Relaxed structures from a DFT study of the coincidence interface of Ru(0001) with Ti-terminated TiN(111)

They can include metastable forms and reference structures, such as a clean host or a free molecule. Learned potentials proposed many of the starting structures, and made any amorphous part.

A slab (N39Ru64Ti52), relaxed in r2SCAN with the first 26 atoms held:
155
Lattice="10.8172 0 0 -5.4086 9.368 0 0 0 28.9775" pbc="T T F"
N 9.146 0.488 21.756
N 1.241 1.209 21.756
N 4.153 1.929 21.756
N 7.065 2.65 21.756
N -0.84 3.371 21.756
N 2.073 4.091 21.756
N 4.985 4.812 21.756
N -2.92 5.533 21.756
N -0.007 6.253 21.756
N 2.905 6.974 21.756
N 5.817 7.694 21.756
N -2.088 8.415 21.756
N 0.825 9.136 21.756
Ti 10.81 0.008 22.977
Ti 2.905 0.728 22.977
Ti 5.817 1.449 22.977
Ti 8.73 2.17 22.977
Ti 0.825 2.89 22.977
Ti 3.737 3.611 22.977
Ti 6.649 4.332 22.977
Ti -1.256 5.052 22.977
Ti 1.657 5.773 22.977
Ti 4.569 6.493 22.977
Ti -3.336 7.214 22.977
Ti -0.424 7.935 22.977
Ti 2.489 8.655 22.977
Ru -0.113 1.991 7.166
Ru 2.594 1.99 7.166
Ru 5.303 1.986 7.174
Ru 8.003 1.987 7.173
Ru -1.464 4.339 7.174
Ru 1.243 4.335 7.171
Ru 3.942 4.331 7.173
Ru 6.649 4.332 7.185
Ru -2.815 6.676 7.173
Ru -0.115 6.673 7.181
Ru 2.595 6.671 7.181
Ru 5.291 6.67 7.174
Ru -4.169 9.014 7.166
Ru -1.462 9.012 7.171
Ru 1.242 9.018 7.181
Ru 3.941 9.016 7.171
Ru -0.123 0.431 9.209
Ru 2.596 0.417 9.209
Ru 5.303 0.424 9.24
Ru 7.999 0.432 9.239
Ru -1.469 2.787 9.23
Ru 1.249 2.778 9.209
Ru 3.962 2.766 9.23
Ru 6.655 2.772 9.239
Ru -2.82 5.116 9.239
Ru -0.111 5.12 9.24
Ru 2.598 5.112 9.239
Ru 5.296 5.107 9.239
Ru -4.18 7.441 9.23
Ru -1.466 7.45 9.239
Ru 3.938 7.451 9.24
Ru 1.241 7.454 9.257
Ru -0.109 2.014 11.294
Ru 2.613 1.975 11.294
Ru 8.02 2.011 11.35
Ru 1.249 4.329 11.34
Ru 3.954 4.305 11.35
Ru -2.843 6.68 11.35
Ru -4.19 9.005 11.294
Ru -1.47 9.009 11.34
Ru 3.943 9.024 11.34
Ru 5.323 1.985 11.352
Ru 6.649 4.332 11.378
Ru -1.473 4.356 11.352
Ru -0.123 6.68 11.369
Ru 2.593 6.66 11.369
Ru 5.28 6.653 11.352
Ru 1.252 9.023 11.369
Ru 2.54 0.373 13.405
Ru -0.133 0.501 13.405
Ru 1.315 2.752 13.405
Ru 5.286 0.35 13.508
Ru 8.018 0.453 13.521
Ru 3.976 2.653 13.515
Ru 6.696 2.772 13.539
Ru -1.378 2.855 13.515
Ru -0.038 5.141 13.508
Ru 2.607 5.086 13.521
Ru 5.275 5.071 13.539
Ru -2.841 5.152 13.539
Ru -4.284 7.486 13.515
Ru -1.494 7.456 13.521
Ru 1.241 7.454 13.503
Ru 3.883 7.503 13.508
Ti 2.986 0.799 15.727
Ti 5.844 1.489 15.705
Ti 8.697 2.142 15.714
Ti 0.722 2.925 15.727
Ti 3.729 3.653 15.714
Ti 6.649 4.332 15.721
Ti -1.304 5.055 15.705
Ti 4.591 6.45 15.705
Ti -3.296 7.199 15.714
Ti 5.422 9.27 15.727
Ti 1.634 5.797 15.751
Ti -0.391 7.942 15.751
Ti 2.479 8.624 15.751
N 4.588 0.261 16.904
N 7.468 0.947 16.916
N -0.44 1.645 16.865
N 2.459 2.446 16.865
N 5.388 3.152 16.891
N 8.301 3.829 16.891
N 0.388 4.582 16.904
N 3.309 5.315 16.916
N 6.259 6.013 16.891
N -1.646 6.732 16.916
N 1.241 7.454 16.935
N 4.154 8.152 16.904
N -3.706 8.903 16.865
Ti 9.148 0.48 18.087
Ti 1.241 1.209 18.059
Ti 4.149 1.942 18.087
Ti 7.052 2.641 18.097
Ti -0.848 3.361 18.087
Ti 2.064 4.093 18.087
Ti 4.984 4.828 18.097
Ti -2.905 5.526 18.097
Ti -0.002 6.246 18.095
Ti 2.909 6.982 18.095
Ti 5.83 7.692 18.087
Ti -2.082 8.422 18.087
Ti 0.816 9.135 18.095
N -0.003 0.008 19.33
N 2.903 0.732 19.33
N 5.812 1.453 19.343
N 8.728 2.166 19.337
N 0.822 2.886 19.33
N 3.734 3.614 19.337
N 6.649 4.332 19.339
N -1.256 5.045 19.343
N 1.656 5.771 19.348
N 4.575 6.496 19.343
N -3.332 7.215 19.337
N -0.425 7.936 19.348
N 2.491 8.656 19.348
Ti 4.57 0.252 20.6
Ti 7.484 0.968 20.598
Ti -0.422 1.687 20.595
Ti 2.486 2.41 20.595
Ti 5.399 3.132 20.6
Ti 8.313 3.849 20.6
Ti 0.405 4.571 20.6
Ti 3.319 5.29 20.598
Ti 6.235 6.014 20.6
Ti -1.672 6.736 20.598
Ti 1.241 7.454 20.604
Ti 4.156 8.172 20.6
Ti -3.75 8.898 20.595

A slab (N39Ru64Ti52), relaxed in r2SCAN with the first 26 atoms held:
155
Lattice="10.8172 0 0 -5.4086 9.368 0 0 0 28.9775" pbc="T T F"
N 9.15 0.483 21.756
N 1.245 1.204 21.756
N 4.157 1.924 21.756
N 7.07 2.645 21.756
N -0.835 3.366 21.756
N 2.077 4.086 21.756
N 4.989 4.807 21.756
N -2.916 5.527 21.756
N -0.003 6.248 21.756
N 2.909 6.969 21.756
N 5.821 7.689 21.756
N -2.083 8.41 21.756
N 0.829 9.13 21.756
Ti 10.814 0.003 22.977
Ti 2.909 0.723 22.977
Ti 5.821 1.444 22.977
Ti 8.734 2.164 22.977
Ti 0.829 2.885 22.977
Ti 3.741 3.606 22.977
Ti 6.653 4.326 22.977
Ti -1.251 5.047 22.977
Ti 1.661 5.768 22.977
Ti 4.573 6.488 22.977
Ti -3.332 7.209 22.977
Ti -0.419 7.929 22.977
Ti 2.493 8.65 22.977
Ru 1.769 0.24 7.168
Ru 4.476 0.239 7.165
Ru 7.184 0.237 7.168
Ru 9.889 0.239 7.174
Ru 0.419 2.582 7.177
Ru 3.123 2.586 7.166
Ru 5.828 2.583 7.166
Ru 8.534 2.579 7.179
Ru -0.935 4.925 7.181
Ru 1.77 4.93 7.173
Ru 4.477 4.923 7.175
Ru 7.175 4.92 7.174
Ru -2.291 7.263 7.168
Ru 0.419 7.266 7.168
Ru 3.121 7.266 7.178
Ru 5.828 7.267 7.177
Ru 0.419 1.029 9.236
Ru 3.12 1.033 9.206
Ru 5.841 1.013 9.209
Ru 8.544 1.017 9.236
Ru -0.932 3.364 9.24
Ru 1.766 3.377 9.232
Ru 4.483 3.369 9.222
Ru 7.189 3.357 9.236
Ru -2.294 5.696 9.236
Ru 0.411 5.703 9.237
Ru 3.123 5.706 9.245
Ru 5.828 5.704 9.244
Ru -3.646 8.046 9.229
Ru -0.946 8.035 9.214
Ru 1.772 8.039 9.231
Ru 4.476 8.047 9.248
Ru 4.472 0.236 11.285
Ru 7.199 0.231 11.33
Ru 1.781 0.264 11.323
Ru 3.122 2.608 11.313
Ru 5.846 2.559 11.317
Ru -2.305 7.248 11.33
Ru 0.388 7.266 11.33
Ru 9.91 0.25 11.359
Ru 0.429 2.603 11.359
Ru 8.548 2.568 11.363
Ru -0.951 4.924 11.369
Ru 1.751 4.945 11.356
Ru 4.479 4.919 11.357
Ru 7.175 4.895 11.356
Ru 3.119 7.266 11.361
Ru 5.828 7.264 11.362
Ru 5.838 0.904 13.425
Ru 3.19 1.098 13.406
Ru 8.564 0.954 13.531
Ru 0.495 1.07 13.528
Ru 7.189 3.263 13.528
Ru -0.923 3.367 13.534
Ru 1.821 3.436 13.526
Ru 4.552 3.357 13.459
Ru -2.352 5.691 13.535
Ru 0.35 5.75 13.534
Ru 3.17 5.712 13.509
Ru 5.813 5.728 13.517
Ru 1.742 7.988 13.477
Ru 4.453 8.021 13.506
Ru -3.695 8.113 13.471
Ru -1.063 8.085 13.459
Ti 2.86 0.643 15.723
Ti 5.826 1.534 15.726
Ti 8.748 2.196 15.716
Ti 0.797 2.876 15.718
Ti 3.655 3.628 15.727
Ti 6.65 4.341 15.704
Ti -1.238 5.032 15.719
Ti 1.657 5.764 15.706
Ti -3.3 7.136 15.718
Ti -0.336 7.914 15.721
Ti 2.539 8.696 15.732
Ti 5.39 9.353 15.715
Ti 4.568 6.49 15.756
N 4.583 0.249 16.85
N 7.475 0.997 16.886
N -0.439 1.67 16.902
N 2.467 2.367 16.876
N 5.372 3.164 16.894
N 8.317 3.867 16.894
N 0.424 4.552 16.896
N 3.322 5.293 16.916
N 6.233 6.012 16.916
N -1.625 6.725 16.885
N 1.287 7.455 16.907
N 4.159 8.163 16.922
N -3.762 8.846 16.899
Ti 9.138 0.481 18.093
Ti 1.234 1.187 18.087
Ti 4.143 1.92 18.069
Ti 7.062 2.665 18.09
Ti -0.839 3.363 18.103
Ti 2.079 4.079 18.093
Ti 4.986 4.806 18.09
Ti -2.913 5.537 18.094
Ti 0.019 6.244 18.09
Ti 2.91 6.968 18.091
Ti 5.825 7.69 18.09
Ti -2.07 8.401 18.077
Ti 0.831 9.145 18.078
N 10.81 0.001 19.344
N 2.91 0.719 19.328
N 5.817 1.447 19.329
N 8.729 2.168 19.339
N 0.827 2.879 19.338
N 3.739 3.6 19.338
N 6.654 4.331 19.342
N -1.247 5.048 19.338
N 1.663 5.763 19.344
N 4.573 6.487 19.348
N -3.326 7.21 19.34
N -0.415 7.932 19.331
N 2.49 8.654 19.342
Ti 4.573 0.244 20.595
Ti 7.485 0.966 20.599
Ti -0.419 1.683 20.599
Ti 2.492 2.402 20.596
Ti 5.402 3.124 20.595
Ti 8.317 3.846 20.601
Ti 0.413 4.566 20.601
Ti 3.322 5.287 20.601
Ti 6.238 6.006 20.6
Ti -1.665 6.729 20.597
Ti 1.245 7.453 20.595
Ti 4.159 8.171 20.601
Ti -3.745 8.888 20.596

A slab (N39Ru64Ti52), relaxed in r2SCAN with the first 26 atoms held:
155
Lattice="10.8172 0 0 -5.4086 9.368 0 0 0 28.9775" pbc="T T F"
N 4.579 0.249 21.756
N 7.491 0.969 21.756
N -0.414 1.69 21.756
N 2.499 2.411 21.756
N 5.411 3.131 21.756
N 8.323 3.852 21.756
N 0.419 4.572 21.756
N 3.331 5.293 21.756
N 6.243 6.014 21.756
N -1.662 6.734 21.756
N 1.251 7.455 21.756
N 4.163 8.175 21.756
N -3.742 8.896 21.756
Ti 0.002 0.009 22.977
Ti 2.915 0.729 22.977
Ti 5.827 1.45 22.977
Ti 8.739 2.17 22.977
Ti 0.835 2.891 22.977
Ti 3.747 3.612 22.977
Ti 6.659 4.332 22.977
Ti -1.246 5.053 22.977
Ti 1.667 5.773 22.977
Ti 4.579 6.494 22.977
Ti -3.326 7.215 22.977
Ti -0.414 7.935 22.977
Ti 2.499 8.656 22.977
Ru 0.003 1.574 7.169
Ru 2.71 1.568 7.171
Ru 5.415 1.567 7.182
Ru 8.116 1.574 7.171
Ru -1.351 3.918 7.177
Ru 1.354 3.914 7.177
Ru 4.055 3.91 7.182
Ru 6.763 3.917 7.182
Ru 2.702 6.25 7.177
Ru -2.7 6.253 7.177
Ru 0.002 6.254 7.187
Ru 5.407 6.252 7.171
Ru -4.05 8.593 7.169
Ru -1.344 8.593 7.177
Ru 1.353 8.594 7.177
Ru 4.055 8.594 7.169
Ru 0.002 0.009 9.198
Ru 5.413 0.006 9.245
Ru 8.105 0.021 9.227
Ru 4.066 2.346 9.241
Ru -1.347 2.366 9.227
Ru 1.371 2.353 9.227
Ru 6.764 2.359 9.241
Ru -2.701 4.696 9.245
Ru 2.703 4.692 9.245
Ru 5.404 4.689 9.241
Ru 4.044 7.029 9.227
Ru 6.757 7.019 9.227
Ru -2.69 9.366 9.227
Ru 0.006 4.695 9.252
Ru -1.35 7.03 9.252
Ru 1.351 7.037 9.252
Ru 2.73 1.549 11.33
Ru 0.019 1.578 11.298
Ru 8.122 1.6 11.33
Ru 5.382 6.244 11.33
Ru -4.055 8.577 11.298
Ru 4.043 8.606 11.298
Ru 5.429 1.573 11.359
Ru -1.351 3.924 11.364
Ru 1.362 3.895 11.361
Ru 4.053 3.894 11.359
Ru 6.751 3.926 11.359
Ru 2.697 6.246 11.364
Ru -2.721 6.256 11.361
Ru 0.002 6.254 11.376
Ru -1.338 8.591 11.364
Ru 1.366 8.611 11.361
Ru 0.002 0.009 13.329
Ru 8.144 0.085 13.484
Ru 1.406 2.288 13.484
Ru 4.084 2.307 13.514
Ru -1.234 2.374 13.492
Ru 6.788 2.394 13.514
Ru -2.689 4.689 13.539
Ru 0.054 4.703 13.531
Ru 2.703 4.705 13.539
Ru 5.361 4.692 13.514
Ru -1.366 6.985 13.531
Ru 6.683 7.021 13.484
Ru 1.32 7.074 13.531
Ru 3.981 7.123 13.492
Ru -2.74 9.265 13.492
Ru -0.007 9.367 13.539
Ti 0.002 0.009 15.721
Ti 2.934 0.813 15.72
Ti 5.814 1.448 15.722
Ti 8.658 2.145 15.72
Ti 0.797 2.955 15.734
Ti 3.752 3.624 15.722
Ti 6.667 4.322 15.722
Ti -1.243 5.051 15.734
Ti 1.667 5.777 15.734
Ti 4.642 6.436 15.72
Ti -3.252 7.215 15.734
Ti -0.416 7.934 15.734
Ti 2.462 8.591 15.734
N 9.142 0.463 16.87
N 1.235 1.234 16.87
N 4.171 1.95 16.927
N 7.055 2.648 16.927
N -0.875 3.365 16.898
N 2.075 4.093 16.908
N 5.008 4.796 16.927
N -2.906 5.539 16.908
N 0.002 6.254 16.898
N 2.943 6.938 16.898
N 5.856 7.696 16.87
N -2.06 8.459 16.898
N 0.838 9.13 16.908
Ti 4.589 0.26 18.095
Ti 7.492 0.959 18.088
Ti -0.426 1.689 18.074
Ti 2.489 2.415 18.088
Ti 5.411 3.131 18.091
Ti 8.309 3.855 18.095
Ti 0.406 4.574 18.103
Ti 3.335 5.279 18.095
Ti 6.252 6.02 18.088
Ti -1.654 6.744 18.103
Ti 1.255 7.443 18.103
Ti 4.17 8.165 18.074
Ti -3.737 8.908 18.074
N 0.002 0.009 19.327
N 2.912 0.733 19.339
N 5.829 1.448 19.349
N 8.737 2.167 19.339
N 0.827 2.889 19.337
N 3.744 3.611 19.349
N 6.66 4.335 19.349
N -1.249 5.054 19.344
N 1.667 5.769 19.344
N 4.583 6.494 19.339
N -3.324 7.222 19.337
N -0.41 7.938 19.344
N 2.504 8.65 19.337
Ti 9.156 0.486 20.595
Ti 1.248 1.211 20.595
Ti 4.16 1.932 20.6
Ti 7.075 2.648 20.6
Ti -0.832 3.368 20.598
Ti 2.081 4.092 20.602
Ti 4.998 4.814 20.6
Ti -2.909 5.534 20.602
Ti 0.002 6.254 20.605
Ti 2.919 6.974 20.598
Ti 5.829 7.696 20.595
Ti -2.08 8.419 20.598
Ti 0.835 9.135 20.602

A slab (N39Ru65Ti52), relaxed in r2SCAN with the first 26 atoms held:
156
Lattice="10.8172 0 0 -5.4086 9.368 0 0 0 28.9775" pbc="T T F"
N 9.153 0.48 21.756
N 1.248 1.201 21.756
N 4.16 1.922 21.756
N 7.073 2.642 21.756
N -0.832 3.363 21.756
N 2.08 4.083 21.756
N 4.993 4.804 21.756
N -2.912 5.525 21.756
N 0 6.245 21.756
N 2.912 6.966 21.756
N 5.825 7.687 21.756
N -2.08 8.407 21.756
N 0.832 9.128 21.756
Ti 0 0 22.977
Ti 2.912 0.721 22.977
Ti 5.825 1.441 22.977
Ti 8.737 2.162 22.977
Ti 0.832 2.882 22.977
Ti 3.744 3.603 22.977
Ti 6.657 4.324 22.977
Ti -1.248 5.044 22.977
Ti 1.664 5.765 22.977
Ti 4.577 6.486 22.977
Ti -3.328 7.206 22.977
Ti -0.416 7.927 22.977
Ti 2.496 8.647 22.977
Ru -1.605 6.552 7.049
Ru 1.098 1.872 7.069
Ru 3.802 1.863 7.079
Ru 6.5 1.858 7.076
Ru 9.204 1.861 7.07
Ru -0.249 4.205 7.058
Ru 2.446 4.205 7.073
Ru 5.149 4.209 7.07
Ru 7.846 4.2 7.053
Ru 1.103 6.542 7.061
Ru 3.802 6.548 7.073
Ru 6.495 6.55 7.051
Ru -2.956 8.903 7.058
Ru -0.261 8.896 7.062
Ru 2.449 8.893 7.082
Ru 5.14 8.897 7.065
Ru 1.084 0.316 9.128
Ru 3.813 0.314 9.113
Ru 6.507 0.301 9.149
Ru 9.203 0.305 9.139
Ru -0.262 2.628 9.131
Ru 7.844 2.628 9.128
Ru -1.615 4.97 9.084
Ru 1.106 4.983 9.108
Ru 3.798 4.988 9.145
Ru 6.486 4.99 9.09
Ru -2.971 7.346 9.087
Ru -0.231 7.336 9.095
Ru 2.451 7.329 9.146
Ru 5.138 7.347 9.126
Ru 2.449 2.642 9.151
Ru 5.152 2.645 9.154
Ru -1.585 6.556 11.127
Ru -0.236 4.185 11.186
Ru 7.808 4.181 11.191
Ru 6.471 6.56 11.182
Ru -0.248 8.874 11.244
Ru -2.957 8.95 11.202
Ru 6.5 1.847 11.287
Ru 1.089 1.87 11.265
Ru 3.807 1.855 11.278
Ru 9.182 1.857 11.27
Ru 2.453 4.205 11.263
Ru 5.155 4.217 11.262
Ru 1.114 6.533 11.255
Ru 3.808 6.556 11.262
Ru 2.453 8.884 11.29
Ru 5.144 8.92 11.269
Ru -1.639 4.934 13.126
Ru -2.983 7.377 13.138
Ru 6.505 5.05 13.347
Ru -0.243 7.297 13.322
Ru 3.834 0.288 13.432
Ru -0.314 2.649 13.429
Ru 2.474 2.638 13.432
Ru 5.114 2.684 13.436
Ru 1.079 4.916 13.393
Ru 5.178 7.387 13.421
Ru 6.488 0.232 13.49
Ru 1.157 0.31 13.501
Ru 9.19 0.315 13.47
Ru 7.801 2.71 13.493
Ru 3.789 4.966 13.454
Ru 2.459 7.28 13.476
Ru -1.89 6.401 15.147
Ti -1.025 4.408 15.503
Ti -3.864 7.407 15.522
Ti 10.69 0.025 15.693
Ti 2.861 0.75 15.722
Ti 5.833 1.459 15.671
Ti 8.717 2.005 15.716
Ti 0.914 2.749 15.668
Ti 3.748 3.585 15.718
Ti 6.697 4.273 15.708
Ti 1.675 5.761 15.691
Ti 4.453 6.458 15.668
Ti 2.487 8.633 15.704
Ti -0.311 8.108 15.76
N 6.178 5.995 16.844
N 4.563 0.301 16.916
N 7.465 0.945 16.909
N -0.406 1.652 16.911
N 2.519 2.392 16.925
N 5.417 3.131 16.887
N 8.357 3.766 16.879
N 0.459 4.52 16.894
N 3.302 5.251 16.9
N 1.242 7.452 16.888
N 4.112 8.143 16.888
N -3.782 8.908 16.91
N -1.577 6.857 17.06
Ti -2.868 5.568 17.978
Ti 9.151 0.461 18.109
Ti 1.237 1.197 18.1
Ti 4.173 1.943 18.084
Ti 7.076 2.641 18.085
Ti -0.82 3.342 18.1
Ti 2.093 4.055 18.081
Ti 4.985 4.808 18.071
Ti 0.026 6.24 18.104
Ti 2.893 6.952 18.085
Ti 5.804 7.676 18.086
Ti -2.091 8.445 18.121
Ti 0.844 9.156 18.121
N 2.909 0.733 19.35
N 8.736 2.156 19.34
N 3.753 3.608 19.347
N 6.674 4.342 19.306
N -1.25 5.04 19.316
N 1.667 5.755 19.343
N 4.576 6.481 19.336
N -3.336 7.204 19.318
N -0.41 7.933 19.345
N 2.495 8.641 19.347
N 5.403 9.363 19.345
N 5.827 1.45 19.351
N 0.833 2.881 19.35
Ti 4.577 0.243 20.607
Ti 7.489 0.965 20.602
Ti -0.418 1.681 20.602
Ti 2.494 2.401 20.598
Ti 5.409 3.122 20.599
Ti 8.321 3.85 20.584
Ti 0.419 4.563 20.598
Ti 3.331 5.285 20.593
Ti 6.246 5.999 20.586
Ti -1.668 6.721 20.581
Ti 1.249 7.448 20.608
Ti 4.159 8.164 20.596
Ti -3.753 8.885 20.604

A slab (N39Ru63Ti52), relaxed in r2SCAN with the first 26 atoms held:
154
Lattice="10.8172 0 0 -5.4086 9.368 0 0 0 28.9775" pbc="T T F"
N 9.147 0.483 21.756
N 1.242 1.204 21.756
N 4.155 1.924 21.756
N 7.067 2.645 21.756
N -0.838 3.366 21.756
N 2.075 4.086 21.756
N 4.987 4.807 21.756
N -2.918 5.527 21.756
N -0.006 6.248 21.756
N 2.907 6.969 21.756
N 5.819 7.689 21.756
N -2.086 8.41 21.756
N 0.826 9.13 21.756
Ti 10.812 0.003 22.977
Ti 2.907 0.723 22.977
Ti 5.819 1.444 22.977
Ti 8.731 2.165 22.977
Ti 0.826 2.885 22.977
Ti 3.739 3.606 22.977
Ti 6.651 4.326 22.977
Ti -1.254 5.047 22.977
Ti 1.659 5.768 22.977
Ti 4.571 6.488 22.977
Ti -3.334 7.209 22.977
Ti -0.422 7.929 22.977
Ti 2.491 8.65 22.977
Ru 1.242 1.204 7.221
Ru 3.941 1.199 7.22
Ru 6.65 1.206 7.225
Ru 9.356 1.203 7.219
Ru -0.103 3.543 7.22
Ru 2.594 3.545 7.219
Ru 5.297 3.546 7.209
Ru 8.004 3.544 7.209
Ru -1.464 5.886 7.225
Ru 1.247 5.882 7.229
Ru 3.949 5.887 7.225
Ru 6.652 5.89 7.209
Ru -2.814 8.23 7.219
Ru -0.117 8.229 7.229
Ru 2.598 8.236 7.229
Ru 5.298 8.237 7.22
Ru 6.651 4.326 9.244
Ru -0.11 1.985 9.285
Ru 2.595 1.985 9.285
Ru 5.29 1.983 9.268
Ru 7.993 1.987 9.271
Ru -1.456 4.319 9.268
Ru 1.25 4.328 9.286
Ru 3.954 4.334 9.271
Ru -2.811 6.659 9.271
Ru -0.103 6.664 9.284
Ru 2.596 6.676 9.284
Ru 5.302 6.677 9.268
Ru -4.166 9.01 9.285
Ru -1.464 9.003 9.286
Ru 1.235 9.007 9.284
Ru 3.942 9.016 9.286
Ru 1.242 1.204 11.388
Ru 3.936 1.177 11.398
Ru 6.624 1.202 11.385
Ru 9.333 1.222 11.389
Ru -0.081 3.55 11.398
Ru 2.621 3.556 11.389
Ru 5.338 3.57 11.365
Ru 7.963 3.567 11.365
Ru 6.653 5.842 11.365
Ru -1.447 5.865 11.385
Ru 1.267 5.891 11.404
Ru 3.959 5.912 11.385
Ru -2.818 8.201 11.389
Ru -0.119 8.207 11.404
Ru 2.579 8.249 11.404
Ru 5.281 8.252 11.398
Ru -0.087 1.939 13.524
Ru 2.544 1.988 13.524
Ru 7.862 2.048 13.513
Ru 5.207 2.072 13.503
Ru -1.492 4.203 13.503
Ru 4.073 4.417 13.513
Ru -2.799 6.514 13.513
Ru 5.421 6.704 13.503
Ru -4.138 9.053 13.524
Ru 1.319 4.31 13.57
Ru -0.077 6.613 13.565
Ru 2.626 6.725 13.565
Ru -1.514 8.953 13.57
Ru 1.178 9.01 13.565
Ru 3.923 9.085 13.57
Ti 6.651 4.326 15.517
Ti 5.871 1.389 15.715
Ti 8.791 2.185 15.729
Ti 3.727 3.544 15.729
Ti -1.232 5.12 15.715
Ti 1.657 5.776 15.733
Ti 4.497 6.47 15.715
Ti -3.382 7.25 15.729
Ti -0.414 7.926 15.733
Ti 2.484 8.645 15.733
Ti 10.792 0.008 15.752
Ti 2.912 0.704 15.752
Ti 0.841 2.9 15.752
N 5.433 3.119 16.837
N 8.306 3.875 16.837
N 6.215 5.985 16.837
N 4.585 0.25 16.913
N 7.526 0.967 16.901
N -0.403 1.689 16.93
N 2.485 2.386 16.93
N 0.397 4.576 16.913
N 3.305 5.248 16.901
N -1.695 6.764 16.901
N 1.242 7.449 16.906
N 4.153 8.154 16.913
N -3.764 8.905 16.93
Ti 7.074 2.663 18.05
Ti 4.999 4.792 18.05
Ti -2.937 5.525 18.05
Ti 9.162 0.483 18.103
Ti 1.242 1.204 18.101
Ti 4.164 1.924 18.091
Ti -0.842 3.374 18.091
Ti 2.067 4.074 18.103
Ti -0.013 6.256 18.106
Ti 2.904 6.958 18.106
Ti 5.814 7.682 18.091
Ti -2.093 8.423 18.103
Ti 0.837 9.133 18.106
N 2.913 0.728 19.349
N 5.828 1.453 19.333
N 8.727 2.17 19.335
N 0.819 2.889 19.349
N 3.746 3.606 19.335
N 6.651 4.326 19.312
N -1.266 5.05 19.333
N 1.655 5.766 19.345
N 4.574 6.476 19.333
N -3.337 7.202 19.335
N -0.421 7.933 19.345
N 2.494 8.648 19.345
N 5.403 9.363 19.349
Ti 4.573 0.242 20.602
Ti 7.484 0.969 20.596
Ti -0.422 1.687 20.602
Ti 2.494 2.404 20.602
Ti 5.405 3.125 20.591
Ti 8.315 3.848 20.591
Ti 0.41 4.568 20.602
Ti 3.327 5.284 20.596
Ti 6.233 6.006 20.591
Ti -1.675 6.727 20.596
Ti 1.242 7.449 20.604
Ti 4.153 8.168 20.602
Ti -3.752 8.888 20.602
